Relaxed crystal structures

ScMo3O6 (Ia-3), relaxed in r2SCAN+U:
{"group": "Ia-3", "cell": {"a": 9.955}, "sites": [["Sc", "8b", 0.25, 0.25, 0.25], ["Mo", "24d", 0.96, 0, 0.25], ["O", "48e", 0.3888, 0.1594, 0.3841]]}

MgMoO3 (Cmcm), relaxed in r2SCAN+U:
{"group": "Cmcm", "cell": {"a": 9.865, "b": 5.733, "c": 11.811}, "sites": [["Mg", "4a", 0, 0, 0], ["Mg", "8e", 0.3272, 0, 0], ["Mo", "4c", 0, 0.2758, 0.25], ["Mo", "8g", 0.1957, 0.8648, 0.25], ["O", "4c", 0, 0.9462, 0.25], ["O", "8f", 0, 0.3177, 0.0931], ["O", "8g", 0.1396, 0.5289, 0.25], ["O", "16h", 0.1684, 0.1667, 0.5863]]}

V2MoO6 (Cm), relaxed in r2SCAN+U:
{"group": "Cm", "cell": {"a": 11.798, "b": 6.494, "c": 7.583, "beta": 121.85}, "sites": [["V", "2a", 0, 0, 0], ["V", "2a", 0.4969, 0, 0.9853], ["V", "4b", 0.2445, 0.25, 0.9849], ["Mo", "2a", 0.3063, 0, 0.4047], ["Mo", "2a", 0.6927, 0, 0.5716], ["O", "2a", 0.1312, 0, 0.3013], ["O", "2a", 0.1454, 0, 0.9537], ["O", "2a", 0.3982, 0, 0.6807], ["O", "2a", 0.6035, 0, 0.2992], ["O", "2a", 0.6632, 0, 0.0012], ["O", "2a", 0.8669, 0, 0.6805], ["O", "4b", 0.1567, 0.2836, 0.6772], ["O", "4b", 0.3396, 0.2163, 0.2984], ["O", "4b", 0.4137, 0.2499, 0.0047]]}

Fe2MoO6 (P63/mmc), relaxed in r2SCAN+U:
{"group": "P6_3/mmc", "cell": {"a": 6.639, "c": 12.993}, "sites": [["Fe", "2c", "1/3", "2/3", 0.25], ["Fe", "6h", 0.8336, 0.6672, 0.25], ["Mo", "4f", "1/3", "2/3", 0.5409], ["O", "2b", 0, 0, 0.25], ["O", "6h", 0.4984, 0.9968, 0.25], ["O", "4f", "1/3", "2/3", 0.4052], ["O", "12k", 0.1918, 0.3836, 0.5948]]}

Fe2MoO6 (R3m), relaxed in r2SCAN:
{"group": "R3m", "cell": {"a": 6.618, "c": 19.267}, "sites": [["Fe", "3a", 0, 0, 0], ["Fe", "9b", 0.5004, 0.4996, 0.0006], ["Mo", "3a", 0, 0, 0.1959], ["Mo", "3a", 0, 0, 0.8065], ["O", "3a", 0, 0, 0.3426], ["O", "9b", 0.8328, 0.1672, 0.9963], ["O", "3a", 0, 0, 0.1038], ["O", "3a", 0, 0, 0.8977], ["O", "9b", 0.1437, 0.8563, 0.2298], ["O", "9b", 0.8581, 0.1419, 0.7704]]}
